Relaxed structures from a DFT study of these cases:
- an inhibitor layer of (dimethylamino)dimethyl(3,3,3-trifluoropropyl)silane (bound by SiMe2(C2H4CF3)(NMe2) → SiC7H15NF3* + ½ H2) on bare Ru(0001)
- a full inhibitor layer of (dimethylamino)dimethyl(3,3,3-trifluoropropyl)silane (bound by SiMe2(C2H4CF3)(NMe2) → SiC7H15NF3* + ½ H2) on bare Ru(0001)

They can include metastable forms and reference structures, such as a clean host or a free molecule. Learned potentials proposed many of the starting structures, and made any amorphous part.

A slab (C14F6H30N2Ru100Si2), relaxed in r2SCAN+rVV10 with the first 50 atoms held:
154
Lattice="13.485 0 0 -6.7425 11.6784 0 0 0 27.5" pbc="T T F"
Ru 0 1.557 6
Ru 2.697 1.557 6
Ru 5.394 1.557 6
Ru 8.091 1.557 6
Ru 10.788 1.557 6
Ru -1.349 3.893 6
Ru 1.348 3.893 6
Ru 4.045 3.893 6
Ru 6.742 3.893 6
Ru 9.439 3.893 6
Ru -2.697 6.229 6
Ru 0 6.229 6
Ru 2.697 6.229 6
Ru 5.394 6.229 6
Ru 8.091 6.229 6
Ru -4.046 8.564 6
Ru -1.349 8.564 6
Ru 1.348 8.564 6
Ru 4.045 8.564 6
Ru 6.742 8.564 6
Ru -5.394 10.9 6
Ru -2.697 10.9 6
Ru 0 10.9 6
Ru 2.697 10.9 6
Ru 5.394 10.9 6
Ru 1.348 0.779 8.126
Ru 4.045 0.779 8.126
Ru 6.742 0.779 8.126
Ru 9.439 0.779 8.126
Ru 12.136 0.779 8.126
Ru 0 3.114 8.126
Ru 2.697 3.114 8.126
Ru 5.394 3.114 8.126
Ru 8.091 3.114 8.126
Ru 10.788 3.114 8.126
Ru -1.349 5.45 8.126
Ru 1.348 5.45 8.126
Ru 4.045 5.45 8.126
Ru 6.742 5.45 8.126
Ru 9.439 5.45 8.126
Ru -2.697 7.786 8.126
Ru 0 7.786 8.126
Ru 2.697 7.786 8.126
Ru 5.394 7.786 8.126
Ru 8.091 7.786 8.126
Ru -4.046 10.121 8.126
Ru -1.349 10.121 8.126
Ru 1.348 10.121 8.126
Ru 4.045 10.121 8.126
Ru 6.742 10.121 8.126
Ru 2.697 1.555 10.225
Ru 5.394 1.559 10.248
Ru 8.091 1.554 10.249
Ru 10.788 1.561 10.248
Ru 1.344 3.883 10.25
Ru 9.44 3.893 10.241
Ru -2.711 6.223 10.234
Ru 2.697 6.237 10.247
Ru -5.395 10.897 10.248
Ru 2.695 10.901 10.246
Ru 0.003 1.565 10.258
Ru -1.338 3.887 10.271
Ru 4.048 3.883 10.251
Ru 6.742 3.895 10.251
Ru -0.011 6.233 10.251
Ru 5.398 6.231 10.257
Ru 8.087 6.232 10.26
Ru -4.052 8.563 10.259
Ru -1.344 8.577 10.252
Ru 1.348 8.563 10.253
Ru 4.042 8.562 10.26
Ru 6.741 8.566 10.256
Ru -2.694 10.899 10.259
Ru -0.002 10.903 10.254
Ru 5.391 10.905 10.255
Ru 1.364 0.754 12.277
Ru 4.052 0.777 12.298
Ru 6.745 0.783 12.303
Ru 9.437 0.781 12.304
Ru 12.116 0.775 12.298
Ru 5.435 3.097 12.301
Ru 8.105 3.113 12.291
Ru 10.777 3.087 12.292
Ru 2.707 3.16 12.322
Ru 4.059 5.434 12.326
Ru 6.735 5.419 12.296
Ru -1.363 5.464 12.296
Ru 1.363 5.467 12.305
Ru 9.454 5.469 12.349
Ru -2.677 7.776 12.311
Ru 0.021 7.811 12.297
Ru 2.69 7.824 12.305
Ru 5.367 7.8 12.298
Ru -1.339 10.137 12.304
Ru 1.35 10.118 12.307
Ru 4.041 10.126 12.298
Ru -4.031 10.156 12.292
Ru 6.718 10.155 12.285
Ru 0.007 3.072 12.415
Ru 8.044 7.814 12.389
C 2.589 4.523 14.015
C -3.104 6.344 14.092
H 1.78 5.337 14.182
H -2.726 7.435 14.2
H 3.511 5.006 14.431
H -2.276 5.78 14.549
H 2.909 1.078 14.686
N 7.995 7.922 14.701
H -5.435 10.032 14.738
H 0.464 0.823 14.849
N 0.213 2.932 14.763
H 7.053 4.953 14.779
H -3.839 9.265 14.831
H 12.27 1.377 14.903
H 8.871 3.332 14.885
H 6.072 7.025 14.869
H 6.082 8.795 14.886
H -1.735 3.695 14.96
H -0.45 4.918 15.07
C -0.196 1.597 15.248
C 6.613 7.901 15.232
C -4.877 9.188 15.164
Si 1.93 3.296 15.265
Si 8.957 6.499 15.287
C -0.734 3.902 15.352
C 2.984 1.763 15.541
H 4.011 2.152 15.499
F 6.426 2.546 15.607
C 7.779 5.07 15.597
C 8.467 3.729 15.828
F -2.51 10.936 16.101
H -0.191 1.557 16.349
H 6.611 7.902 16.332
H -4.901 9.264 16.259
C 7.525 2.691 16.378
H -0.757 3.824 16.447
F 8.109 1.486 16.476
H 9.299 3.796 16.536
H 7.205 5.344 16.492
H 1.884 0.367 16.801
C 2.782 0.988 16.842
C 1.864 4.163 16.931
H 1.438 5.165 16.858
H -3.071 7.707 16.934
C -3.816 6.91 16.976
C 3.934 0.063 17.141
H 2.889 4.269 17.302
H -3.318 6.023 17.38
F 5.055 0.734 17.454
F 7.084 3.02 17.616
H 2.687 1.642 17.712
H 1.301 3.613 17.689
H 8.901 7.2 17.698
F -3.093 10.933 18.19
